Relaxed structures from a DFT study of these cases:
- Sn on In's site with added H near the interface of amorphous HfO2 on amorphous In3GaZn2O8
- Sn on In's site near the interface of amorphous HfO2 on amorphous In3GaZn2O8

They can include metastable forms and reference structures, such as a clean host or a free molecule. Learned potentials proposed many of the starting structures, and made any amorphous part.

A periodic cell (Ga10HHf40In29O160SnZn20, charge +2), relaxed in r2SCAN:
261
Lattice="11 0 0 0 11 0 0 0 26.6804" pbc="T T T"
In 1.726 9.239 0.242
O 4.358 5.74 0.349
O 5.061 0.03 0.518
Ga 0.841 4.081 0.727
O 3.473 8.266 0.748
In 9.647 1.825 0.943
O 10.514 5.395 0.931
Zn 5.073 1.896 1.062
O 0.412 7.787 1.147
Zn 6.918 7.399 1.409
O 6.994 5.307 1.451
O 7.41 9.655 1.482
O 8.861 7.345 1.639
In 9.606 9.406 1.785
In 1.906 0.949 1.899
O 0.596 2.614 1.921
In 4.88 9.519 1.945
O 0.695 10.227 1.889
O 1.952 5.061 1.957
In 3.656 6.533 2.114
Zn 7.202 0.455 2.193
In 8.879 5.253 2.335
O 3.573 2.154 2.398
Ga 0.727 6.44 2.404
O 9.216 0.422 2.484
O 6.412 2.314 2.505
Zn 5.878 4.152 2.467
O 9.147 3.207 2.834
O 5.4 7.621 2.768
O 3.127 10.418 2.922
Zn 2.999 3.795 3.195
O 2.1 7.308 3.35
O 4.565 5.043 3.535
O 5.784 10.743 3.531
O 10.517 5.881 3.681
In 1.533 9.25 3.66
Zn 4.218 0.863 3.831
O 10.271 9.114 3.895
Zn 7.701 2.425 3.965
In 10.993 3.408 3.974
O 0.631 1.333 4.309
O 7.903 5.643 4.261
In 9.921 0.145 4.507
In 5.829 6.626 4.639
In 9.262 7.394 4.629
O 1.869 3.989 4.742
O 7.32 8.13 4.929
O 7.992 0.719 4.973
In 6.625 9.98 5.304
O 3.464 1.387 5.483
O 7.061 3.124 5.706
O 9.862 3.694 5.727
O 3.897 7.022 5.654
O 1.839 9.382 5.729
Ga 8.049 4.689 5.867
In 2.795 5.31 5.971
In 1.502 1.15 6.22
O 6.315 5.549 6.381
O 4.736 9.782 6.356
O 10.618 0.051 6.548
O 10.003 7.83 6.534
Ga 3.34 8.559 6.498
Ga 4.219 0.481 6.909
Zn 5.474 3.625 6.916
In 7.576 1.437 6.972
Zn 0.32 9.183 6.955
O 7.452 10.367 7.216
O 5.529 1.631 7.432
O 3.775 4.352 7.502
O 8.887 5.286 7.455
O 1.141 5.215 7.588
Sn 10.426 3.86 7.688
O 2.676 0.364 7.905
O 0.827 2.378 7.881
Ga 9.146 7.068 7.932
H 1.788 4.622 8.023
O 9.057 2.339 8.084
Zn 6.281 6.125 8.181
O 2.776 8.124 8.207
In 10.224 0.483 8.583
O 7.545 7.546 8.72
O 6.314 4.119 8.799
O 0.474 9.735 8.857
Zn 1.482 6.846 9.053
In 6.981 9.65 9.081
O 10.451 6.98 9.246
Zn 2.086 1.932 9.36
Zn 5.4 1.306 9.453
In 2.639 9.81 9.523
In 4.321 4.476 9.613
O 4.947 10.384 9.571
O 7.285 1.236 9.691
O 10.049 4.213 9.708
O 9.015 10.014 9.731
In 7.948 3.361 9.809
O 5.262 6.457 9.845
O 3.96 2.454 9.855
O 2.627 5.669 10.203
Ga 10.498 8.799 10.277
O 10.411 1.201 10.495
O 2.283 0.462 10.728
O 1.305 8.042 10.72
Ga 9.809 5.904 10.751
In 7.011 7.054 11.037
O 1.635 2.978 11.142
O 8.024 5.243 11.131
O 6.623 9.081 11.137
In 3.76 7.181 11.182
In 8.508 0.562 11.265
O 9.171 7.653 11.297
In 10.604 3.01 11.625
O 3.529 9.164 11.559
Ga 5.141 10.123 11.579
O 8.495 2.696 11.773
Zn 0.757 0.376 11.864
In 3.549 1.922 11.918
O 4.06 4.103 12.035
In 2.014 4.791 12.095
O 10.846 5.203 12.13
O 10.781 9.695 12.076
O 5.425 0.899 12.191
O 5.412 6.758 12.552
In 1.334 8.357 12.802
Zn 8.046 4.216 12.92
O 8.039 10.671 13.031
O 2.605 6.598 13.129
In 9.123 8.787 13.104
O 10.8 1.492 13.152
Ga 4.972 5.097 13.268
O 2.594 0.989 13.541
O 5.201 9.855 13.649
O 6.382 4.078 13.779
O 10.703 7.48 13.841
O 1.212 3.915 13.922
O 7.722 7.643 14.019
Zn 5.879 8.054 14.007
Hf 6.353 0.428 14.233
Zn 3.377 10.375 14.342
O 9.201 4.571 14.406
Hf 10.965 5.576 14.385
Zn 9.783 0.712 14.715
Hf 1.183 2.019 14.703
O 2.25 8.761 14.661
O 4.302 5.296 14.992
O 5.185 1.93 15.082
O 8.071 0.435 15.393
Hf 3.14 7.002 15.369
O 0.492 10.939 15.368
Zn 8.276 6.715 15.571
O 10.438 2.425 15.665
O 4.902 7.982 15.674
Hf 5.813 3.896 15.773
O 1.481 5.914 15.813
O 2.46 2.389 16.222
O 9.994 5.951 16.244
O 5.842 10.76 16.163
O 3.106 10.724 16.281
O 7.476 2.803 16.367
Hf 9.248 3.86 16.442
O 6.94 5.454 16.377
Hf 1.359 9.738 16.687
Hf 4.335 1.206 16.852
O 7.647 7.957 17.031
Hf 5.816 8.945 17.213
Hf 7.791 0.925 17.328
O 4.658 3.41 17.343
O 2.503 7.831 17.27
O 10.803 8.291 17.368
O 0.138 4.122 17.589
Hf 0.646 6.417 17.657
O 9.486 10.694 17.656
Hf 2.02 3.324 17.916
O 9.239 2.095 18.238
O 8.623 4.659 18.216
O 5.944 1.278 18.31
Hf 9.046 8.815 18.333
Hf 7.069 6.028 18.351
O 5.308 7.394 18.427
O 4.491 9.915 18.523
O 7.228 10.036 18.519
O 1.291 10.677 18.472
O 3.36 1.883 18.672
O 2.188 5.194 18.711
O 0.891 2.144 19.122
Hf 10.484 0.574 19.233
Hf 5.239 3.002 19.442
Hf 10.05 3.692 19.437
O 5.982 4.819 19.353
Hf 3.61 8.159 19.382
O 10.68 5.885 19.501
O 8.339 7.2 19.487
O 1.495 7.729 19.738
O 10.017 9.49 19.994
Hf 5.907 10.711 20.043
Hf 2.504 0.676 20.091
O 6.829 2.431 20.499
Hf 1.53 5.789 20.642
O 4.519 1.045 20.727
O 9.821 1.954 20.705
O 8.72 4.514 20.744
O 3.628 6.585 20.66
O 2.72 9.713 20.742
O 5.086 9.043 20.909
O 0.636 0.192 21.004
O 0.493 4 21.033
O 4.289 3.692 21.139
Hf 9.294 6.364 21.141
Hf 0.705 9.079 21.195
O 7.337 10.669 21.393
O 2.301 1.929 21.715
O 0.105 6.987 21.883
Hf 7.489 3.477 21.987
Hf 0.318 2.151 22.073
O 8.024 7.624 22.096
Hf 4.405 5.492 22.212
O 6.419 5.201 22.392
O 2.264 5.638 22.539
Hf 4.152 2.152 22.647
Hf 3.908 9.132 22.592
Hf 8.204 9.535 22.674
O 1.963 8.564 22.83
O 10.219 9.409 22.8
O 4.206 0.028 23.115
O 8.87 5.39 23.099
O 6.192 2.36 23.259
O 8.893 2.618 23.284
O 4.804 7.368 23.285
O 4.039 4.056 23.626
O 0.604 0.672 23.719
O 0.438 3.254 23.812
Hf 7.265 6.589 23.806
Hf 1.356 6.862 23.825
O 7.276 8.649 24.279
O 8.614 10.924 24.278
Hf 9.727 4.208 24.538
O 3.214 1.833 24.552
Hf 7.521 1.72 24.688
Hf 10.511 10.254 24.687
O 6.14 0.191 24.93
O 10.939 5.907 24.922
O 3.738 9.198 24.871
O 5.763 5.796 25.01
O 2.807 6.302 25.068
Hf 1.18 1.902 25.249
O 0.577 8.497 25.245
Hf 4.134 0.12 25.25
O 8.062 3.513 25.513
O 8.402 6.281 25.522
Hf 3.872 4.32 25.594
Hf 4.491 7.38 25.589
Hf 7.288 9.889 26.07
O 10.85 0.578 26.201
O 10.612 3.133 26.204
O 9.295 9.15 26.238
O 5.316 3.152 26.334
O 2.19 3.494 26.292
Zn 6.773 4.696 26.314
Hf 10.04 7.112 26.359
O 2.386 0.299 26.496
O 6.032 8.303 26.572
O 7.92 0.969 26.675

A periodic cell (Ga10HHf40In29O160SnZn20, charge +2), relaxed in r2SCAN:
261
Lattice="11 0 0 0 11 0 0 0 26.6804" pbc="T T T"
O 4.359 5.74 0.348
In 1.728 9.237 0.252
O 5.065 0.024 0.523
Ga 0.847 4.075 0.734
O 3.476 8.262 0.749
In 9.651 1.819 0.945
O 10.52 5.394 0.933
Zn 5.068 1.89 1.066
O 0.408 7.789 1.151
O 7.005 5.306 1.442
Zn 6.921 7.395 1.419
O 7.415 9.65 1.486
O 8.864 7.343 1.661
In 9.613 9.402 1.792
In 1.91 0.95 1.91
O 0.592 2.606 1.92
O 0.699 10.225 1.903
O 1.952 5.047 1.976
In 4.881 9.512 1.95
In 3.663 6.523 2.118
Zn 7.206 0.446 2.199
In 8.883 5.247 2.335
O 3.575 2.158 2.407
Zn 5.891 4.138 2.445
Ga 0.733 6.439 2.405
O 9.22 0.417 2.488
O 6.416 2.298 2.507
O 9.148 3.203 2.834
O 5.405 7.619 2.783
O 3.134 10.418 2.925
Zn 3.017 3.797 3.237
O 2.108 7.313 3.336
O 4.587 5.033 3.51
O 5.792 10.728 3.542
O 10.527 5.874 3.686
In 1.544 9.248 3.67
Zn 4.234 0.862 3.827
O 10.267 9.112 3.917
Zn 7.705 2.417 3.967
In 10.996 3.42 3.97
O 0.631 1.341 4.307
O 7.903 5.64 4.258
In 9.93 0.15 4.511
In 9.253 7.387 4.619
In 5.806 6.606 4.653
O 1.873 3.95 4.776
O 8 0.71 4.979
O 7.321 8.108 4.985
In 6.629 9.97 5.318
O 3.478 1.376 5.479
O 7.063 3.114 5.706
O 9.854 3.711 5.722
O 3.876 6.959 5.684
O 1.849 9.323 5.732
Ga 8.045 4.684 5.866
In 2.728 5.264 6.089
In 1.51 1.238 6.216
O 6.318 5.534 6.382
O 4.739 9.757 6.374
O 10.108 7.7 6.537
Ga 3.35 8.514 6.506
O 10.648 0.063 6.556
Ga 4.206 0.459 6.91
Zn 5.479 3.606 6.909
H 0.33 6.238 6.854
Zn 0.336 9.19 6.949
In 7.583 1.435 6.976
O 7.489 10.357 7.223
O 0.894 5.56 7.296
O 5.532 1.603 7.424
O 3.797 4.314 7.519
O 8.858 5.279 7.474
Sn 10.438 3.886 7.679
O 0.903 2.511 7.837
O 2.651 0.383 7.895
Ga 9.117 7.066 7.943
O 9.088 2.333 8.073
Zn 6.267 6.103 8.184
O 2.78 8.121 8.228
In 10.185 0.445 8.584
O 7.52 7.553 8.704
O 6.309 4.101 8.802
O 0.458 9.717 8.856
Zn 1.482 6.831 9.066
In 6.961 9.652 9.08
Zn 2.081 1.971 9.35
O 10.425 6.984 9.258
Zn 5.406 1.314 9.447
In 2.628 9.824 9.511
In 4.293 4.468 9.602
O 4.937 10.394 9.565
O 7.295 1.232 9.673
O 10.069 4.223 9.698
O 9.001 9.999 9.744
In 7.959 3.364 9.791
O 5.255 6.443 9.847
O 3.963 2.446 9.864
O 2.613 5.671 10.203
Ga 10.488 8.787 10.287
O 10.408 1.199 10.478
O 2.269 0.472 10.714
O 1.283 8.028 10.73
Ga 9.802 5.905 10.76
In 7 7.048 11.04
O 1.634 2.98 11.145
O 8.021 5.238 11.122
O 6.6 9.073 11.13
In 3.754 7.182 11.176
In 8.505 0.565 11.266
O 9.152 7.649 11.311
O 3.513 9.165 11.55
In 10.605 3.006 11.617
Ga 5.127 10.123 11.577
O 8.497 2.697 11.759
Zn 0.751 0.372 11.855
In 3.543 1.919 11.915
O 4.049 4.103 12.038
In 2.007 4.793 12.099
O 10.838 5.198 12.135
O 10.772 9.694 12.081
O 5.422 0.896 12.189
O 5.405 6.757 12.553
In 1.327 8.355 12.807
Zn 8.043 4.209 12.916
O 8.026 10.668 13.026
O 10.794 1.487 13.146
O 2.602 6.599 13.132
In 9.116 8.787 13.112
Ga 4.966 5.093 13.266
O 2.587 0.985 13.537
O 5.189 9.852 13.647
O 6.378 4.075 13.776
O 10.696 7.476 13.844
O 1.206 3.913 13.923
O 7.713 7.645 14.027
Zn 5.87 8.053 14.007
Hf 6.346 0.422 14.231
Zn 3.369 10.373 14.343
O 9.192 4.569 14.407
Hf 10.957 5.572 14.388
Zn 9.78 0.71 14.715
Hf 1.179 2.016 14.7
O 2.244 8.759 14.664
O 4.299 5.293 14.992
O 5.181 1.925 15.081
O 8.067 0.429 15.391
Hf 3.136 6.998 15.369
O 0.489 10.936 15.367
Zn 8.27 6.71 15.572
O 10.432 2.422 15.662
O 4.896 7.979 15.676
Hf 5.809 3.892 15.771
O 1.476 5.91 15.814
O 2.455 2.384 16.22
O 9.988 5.946 16.246
O 5.839 10.755 16.163
O 3.102 10.721 16.283
O 7.472 2.797 16.365
Hf 9.242 3.855 16.444
O 6.937 5.447 16.379
Hf 1.355 9.734 16.687
Hf 4.333 1.202 16.853
O 7.643 7.951 17.034
Hf 5.813 8.94 17.214
Hf 7.789 0.92 17.327
O 4.655 3.404 17.341
O 2.498 7.827 17.27
O 10.8 8.286 17.369
O 0.135 4.117 17.589
Hf 0.644 6.413 17.658
O 9.484 10.689 17.656
Hf 2.017 3.319 17.915
O 9.237 2.09 18.237
O 8.62 4.653 18.219
O 5.943 1.274 18.31
Hf 9.043 8.81 18.335
Hf 7.067 6.023 18.353
O 5.305 7.39 18.428
O 4.489 9.911 18.524
O 7.226 10.032 18.52
O 1.289 10.672 18.473
O 3.358 1.879 18.672
O 2.185 5.188 18.712
O 0.889 2.14 19.123
Hf 10.482 0.569 19.233
Hf 5.237 2.997 19.443
Hf 10.049 3.687 19.438
O 5.978 4.815 19.354
Hf 3.608 8.155 19.384
O 10.679 5.88 19.502
O 8.338 7.194 19.489
O 1.494 7.725 19.739
O 10.015 9.486 19.995
Hf 5.906 10.708 20.044
Hf 2.502 0.672 20.093
O 6.828 2.427 20.5
Hf 1.53 5.784 20.643
O 4.518 1.041 20.728
O 9.819 1.949 20.704
O 8.72 4.51 20.746
O 3.627 6.58 20.661
O 2.718 9.709 20.743
O 5.084 9.039 20.909
O 0.634 0.188 21.005
O 0.492 3.994 21.035
O 4.288 3.688 21.141
Hf 9.294 6.36 21.142
Hf 0.704 9.075 21.196
O 7.335 10.664 21.395
O 2.3 1.924 21.718
O 0.105 6.983 21.884
Hf 7.488 3.472 21.989
Hf 0.316 2.146 22.075
O 8.025 7.62 22.098
Hf 4.406 5.489 22.214
O 6.42 5.197 22.392
O 2.264 5.633 22.541
Hf 4.152 2.148 22.649
Hf 3.908 9.129 22.594
Hf 8.205 9.531 22.676
O 1.963 8.561 22.832
O 10.22 9.403 22.803
O 4.208 0.025 23.118
O 8.871 5.386 23.102
O 6.194 2.354 23.261
O 8.898 2.612 23.282
O 4.804 7.365 23.284
O 4.041 4.052 23.628
O 0.604 0.668 23.723
O 0.442 3.25 23.814
Hf 7.267 6.586 23.808
Hf 1.358 6.859 23.827
O 7.276 8.646 24.281
O 8.617 10.918 24.279
Hf 9.732 4.202 24.538
O 3.216 1.829 24.556
Hf 7.525 1.712 24.688
Hf 10.514 10.248 24.69
O 6.142 0.187 24.934
O 10.939 5.905 24.922
O 3.741 9.195 24.873
O 5.764 5.793 25.009
O 2.808 6.299 25.069
Hf 4.136 0.116 25.255
Hf 1.183 1.898 25.253
O 0.58 8.493 25.251
O 8.065 3.508 25.51
O 8.403 6.282 25.526
Hf 3.873 4.318 25.597
Hf 4.493 7.378 25.592
Hf 7.29 9.884 26.075
O 10.854 0.571 26.205
O 10.614 3.13 26.206
O 9.297 9.144 26.242
O 5.317 3.153 26.344
O 2.192 3.493 26.293
Zn 6.779 4.695 26.307
Hf 10.044 7.108 26.36
O 2.389 0.296 26.503
O 6.036 8.297 26.578
O 7.925 0.964 26.674

A periodic cell (Ga10HHf40In29O160SnZn20, charge +2), relaxed in r2SCAN:
261
Lattice="11 0 0 0 11 0 0 0 26.6804" pbc="T T T"
In 1.727 9.24 0.248
O 4.357 5.746 0.347
O 5.055 0.027 0.534
Ga 0.845 4.078 0.742
O 3.473 8.267 0.758
In 9.648 1.823 0.947
O 10.514 5.39 0.943
Zn 5.052 1.891 1.079
O 0.423 7.779 1.15
O 7.012 5.315 1.444
Zn 6.914 7.402 1.429
O 7.409 9.649 1.488
O 8.862 7.348 1.644
In 9.608 9.405 1.791
In 1.904 0.944 1.929
O 0.59 2.603 1.923
O 0.698 10.217 1.901
O 1.95 5.053 1.981
In 4.873 9.517 1.966
In 3.652 6.526 2.115
Zn 7.199 0.451 2.187
O 3.568 2.154 2.428
Zn 5.894 4.14 2.427
In 8.882 5.257 2.356
Ga 0.725 6.438 2.416
O 9.215 0.421 2.489
O 6.418 2.303 2.506
O 9.148 3.206 2.84
O 5.389 7.619 2.788
O 3.125 10.414 2.951
Zn 3.029 3.804 3.253
O 2.101 7.295 3.376
O 4.594 5.037 3.494
O 5.788 10.742 3.545
O 10.507 5.912 3.694
In 1.531 9.239 3.677
Zn 4.224 0.861 3.852
O 10.261 9.11 3.903
Zn 7.705 2.405 3.964
In 10.998 3.384 3.974
O 0.644 1.305 4.303
O 7.892 5.638 4.282
In 9.924 0.136 4.514
In 9.227 7.403 4.641
In 5.779 6.58 4.661
O 1.858 3.972 4.76
O 8.002 0.707 4.989
O 7.268 8.097 4.965
In 6.632 9.974 5.316
O 3.476 1.382 5.511
O 7.115 3.111 5.711
O 9.899 3.747 5.727
O 3.842 6.951 5.727
O 1.835 9.348 5.75
Ga 8.103 4.672 5.871
In 2.468 5.44 6.038
In 1.508 1.138 6.225
O 6.269 5.493 6.398
O 4.741 9.756 6.369
O 9.922 7.9 6.543
Ga 3.343 8.536 6.529
O 10.634 0.063 6.564
Ga 4.232 0.454 6.929
Zn 5.539 3.619 6.897
In 7.621 1.445 7.002
Zn 0.313 9.169 6.968
O 7.462 10.376 7.226
O 5.54 1.637 7.412
O 3.703 4.243 7.418
H 3.107 3.483 7.528
O 8.849 5.278 7.495
O 0.962 5.485 7.461
Sn 10.565 3.978 7.671
O 0.992 2.506 7.817
O 2.679 0.34 7.909
Ga 9.141 7.062 7.936
O 9.159 2.377 8.051
Zn 6.297 6.125 8.181
O 2.791 8.108 8.243
In 10.188 0.463 8.589
O 7.533 7.547 8.729
O 6.288 4.111 8.806
O 0.463 9.733 8.869
Zn 1.468 6.729 8.983
In 6.977 9.635 9.076
O 10.417 7.016 9.273
Zn 5.425 1.328 9.443
Zn 2.033 1.934 9.394
In 2.616 9.802 9.522
O 7.323 1.293 9.631
O 4.971 10.41 9.561
In 8.021 3.403 9.739
O 10.107 4.243 9.709
O 9.002 10.021 9.748
O 3.948 2.454 9.822
In 4.382 4.466 9.757
O 5.261 6.455 9.842
O 2.651 5.642 10.207
Ga 10.503 8.781 10.279
O 10.429 1.213 10.482
O 2.276 0.462 10.727
O 1.325 7.997 10.719
Ga 9.814 5.918 10.762
In 7.012 7.062 11.043
O 8.026 5.247 11.103
In 3.725 7.208 11.143
O 6.619 9.085 11.138
In 8.498 0.595 11.247
O 1.651 2.971 11.175
O 9.158 7.658 11.326
O 3.53 9.186 11.547
In 10.612 3.02 11.628
Ga 5.144 10.135 11.566
O 8.505 2.717 11.736
Zn 0.748 0.373 11.868
In 3.546 1.904 11.911
O 4.084 4.096 12.033
In 2.018 4.798 12.105
O 10.85 5.212 12.142
O 10.79 9.685 12.067
O 5.435 0.913 12.166
O 5.393 6.774 12.536
In 1.326 8.342 12.802
Zn 8.047 4.214 12.902
O 8.038 10.698 13.015
O 2.609 6.595 13.138
In 9.118 8.807 13.109
O 10.795 1.494 13.151
Ga 4.975 5.12 13.27
O 2.592 0.988 13.542
O 5.197 9.873 13.643
O 6.386 4.098 13.772
O 1.213 3.918 13.927
O 10.693 7.486 13.852
O 7.712 7.665 14.025
Zn 5.866 8.067 13.994
Hf 6.357 0.432 14.234
Zn 3.373 10.374 14.344
O 9.197 4.572 14.399
Hf 10.959 5.579 14.388
Zn 9.784 0.716 14.72
Hf 1.183 2.02 14.704
O 2.247 8.761 14.657
O 4.302 5.297 14.992
O 5.184 1.931 15.073
O 8.075 0.412 15.395
Hf 3.137 7.004 15.37
O 0.494 10.942 15.37
Zn 8.271 6.72 15.565
O 10.435 2.427 15.664
O 4.899 7.988 15.668
Hf 5.815 3.894 15.766
O 1.477 5.915 15.815
O 2.46 2.39 16.222
O 9.987 5.95 16.245
O 5.843 10.765 16.165
O 3.106 10.725 16.284
O 7.477 2.791 16.354
Hf 9.242 3.861 16.44
O 6.947 5.446 16.375
Hf 1.359 9.738 16.69
Hf 4.337 1.209 16.852
O 7.644 7.952 17.034
Hf 5.814 8.943 17.212
Hf 7.791 0.918 17.329
O 4.668 3.404 17.338
O 2.5 7.833 17.269
O 10.802 8.289 17.371
O 0.134 4.12 17.589
Hf 0.644 6.415 17.659
O 9.487 10.69 17.659
Hf 2.014 3.322 17.917
O 9.236 2.09 18.241
O 8.619 4.652 18.218
O 5.945 1.276 18.313
Hf 9.045 8.811 18.336
Hf 7.069 6.025 18.351
O 5.306 7.391 18.423
O 4.492 9.911 18.525
O 7.227 10.033 18.518
O 1.291 10.675 18.475
O 3.361 1.885 18.673
O 2.186 5.19 18.712
O 0.889 2.141 19.123
Hf 10.482 0.57 19.238
Hf 5.24 3.001 19.445
Hf 10.048 3.687 19.439
O 5.979 4.819 19.352
Hf 3.612 8.156 19.388
O 10.68 5.881 19.502
O 8.339 7.194 19.488
O 1.498 7.726 19.74
O 10.017 9.486 19.997
Hf 5.906 10.708 20.044
Hf 2.504 0.675 20.095
O 6.828 2.43 20.505
Hf 1.531 5.785 20.645
O 4.518 1.04 20.73
O 9.82 1.95 20.707
O 8.719 4.51 20.745
O 3.629 6.579 20.662
O 2.72 9.712 20.745
O 5.083 9.039 20.911
O 0.635 0.189 21.007
O 0.493 3.996 21.035
O 4.291 3.689 21.144
Hf 9.295 6.359 21.142
Hf 0.706 9.076 21.197
O 7.336 10.662 21.393
O 2.301 1.926 21.72
O 0.106 6.984 21.884
Hf 7.491 3.474 21.993
Hf 0.317 2.148 22.079
O 8.027 7.619 22.099
Hf 4.405 5.489 22.219
O 6.42 5.198 22.396
O 2.264 5.634 22.542
Hf 3.907 9.132 22.597
Hf 4.153 2.148 22.654
Hf 8.207 9.53 22.675
O 1.964 8.561 22.833
O 10.221 9.405 22.802
O 4.208 0.027 23.123
O 8.873 5.383 23.101
O 6.195 2.354 23.265
O 8.898 2.612 23.286
O 4.803 7.368 23.287
O 4.042 4.052 23.632
O 0.607 0.67 23.726
O 0.441 3.251 23.817
Hf 7.27 6.585 23.809
Hf 1.357 6.859 23.831
O 7.279 8.645 24.281
O 8.616 10.917 24.279
Hf 9.731 4.205 24.544
O 3.218 1.831 24.563
Hf 7.526 1.71 24.691
Hf 10.514 10.249 24.691
O 6.14 0.186 24.943
O 10.942 5.903 24.929
O 3.735 9.197 24.879
O 5.765 5.794 25.01
O 2.809 6.3 25.069
Hf 4.134 0.117 25.263
Hf 1.182 1.899 25.259
O 0.58 8.495 25.25
O 8.063 3.505 25.514
O 8.408 6.272 25.523
Hf 3.872 4.32 25.602
Hf 4.493 7.379 25.594
Hf 7.291 9.879 26.075
O 10.851 0.573 26.205
O 10.614 3.131 26.21
O 9.299 9.145 26.243
O 2.19 3.496 26.299
Zn 6.785 4.701 26.31
O 5.312 3.162 26.365
Hf 10.043 7.106 26.369
O 2.387 0.302 26.511
O 6.036 8.297 26.576
O 7.925 0.961 26.677
